Relaxed point defects in Na4BiNb3O12 (R-3)

Each is one defect in a periodic cell, named by the atoms that it adds and removes. Nearby atoms may have rearranged, and its site needn't be the most stable one. Unless it was free, the lattice is the bulk crystal's, which may come from another functional.

One interstitial Cu atom (Bi4CuNa16Nb12O48, net moment 1 μB), relaxed in r2SCAN with the lattice free:
81
Lattice="-5.42 9.3852 -0.0619 5.4632 9.4101 -0.0424 -0.0333 -6.206 -10.4707" pbc="T T T"
Na -2.707 4.832 -10.469
Na -0.072 0.056 -10.13
Na 2.676 4.788 -10.108
Na -0.01 9.366 -10.135
O -3.851 6.532 -9.206
O 4.695 5.109 -9.086
O -1.37 10.894 -9.149
O -1.081 -1.663 -8.964
O 1.9 0.026 -9.023
O 1.719 2.915 -9.03
O 1.621 6.624 -9.048
O -1.098 7.587 -9.01
O 2.126 9.594 -9.016
O -0.962 1.755 -8.875
O -3.203 3.128 -8.883
O -0.869 4.678 -8.856
Bi 0.038 12.542 -8.434
Nb -2.907 7.878 -8.292
Nb 2.718 8.015 -8.181
Nb 0.15 3.022 -8.063
Cu -2.652 4.721 -7.905
Nb -0.127 -3.09 -7.685
Bi -0.007 6.309 -7.661
Nb 2.832 1.529 -7.639
Nb -2.642 1.65 -7.492
O -4.511 4.822 -6.979
O 1.056 -1.727 -6.87
O -1.981 6.262 -6.879
O -2.136 9.287 -6.851
O 1.034 1.864 -6.764
O 0.704 4.595 -6.763
O 3.761 6.595 -6.783
O -2.119 -0.063 -6.733
O 3.796 2.855 -6.736
O 1.14 7.746 -6.74
O 1.169 11.258 -6.734
O -1.557 2.864 -6.576
Na 0.008 0.016 -5.721
Na 2.736 4.73 -5.721
Na 0 9.452 -5.739
Na -2.721 4.608 -5.346
Na -2.756 7.785 -4.993
Na 0.02 12.51 -5.016
Na 2.729 7.853 -4.912
Na 0.055 3.131 -4.846
O 2.222 3.193 -3.873
O -0.654 7.963 -3.863
O -3.784 9.655 -3.875
O -0.99 10.643 -3.88
O -1.037 14.36 -3.851
O 1.851 5.966 -3.829
O 4.852 7.838 -3.758
O 1.597 9.712 -3.821
O -1.099 1.321 -3.733
O -1.164 4.769 -3.71
O -3.74 5.926 -3.732
O 2.097 12.602 -3.709
Nb -2.684 11.003 -3.077
Bi 0.014 6.254 -2.928
Nb 2.654 10.962 -2.907
Nb 0.071 15.629 -2.941
Nb -0.032 9.44 -2.46
Bi -0.02 0.02 -2.383
Nb 2.805 4.718 -2.436
Nb -2.739 4.654 -2.279
O -2.061 12.464 -1.686
O 1.167 1.486 -1.569
O 1.095 4.957 -1.569
O 0.599 7.842 -1.582
O -1.681 9.735 -1.623
O 1.079 10.712 -1.551
O -1.643 6.01 -1.488
O 3.87 5.954 -1.511
O -4.78 7.703 -1.482
O 3.615 9.722 -1.502
O 1.03 14.426 -1.517
O -2.225 3.085 -1.418
Na 0.016 12.563 -0.469
Na -0.033 3.174 -0.449
Na 2.682 7.8 -0.45
Na -2.637 7.881 -0.359
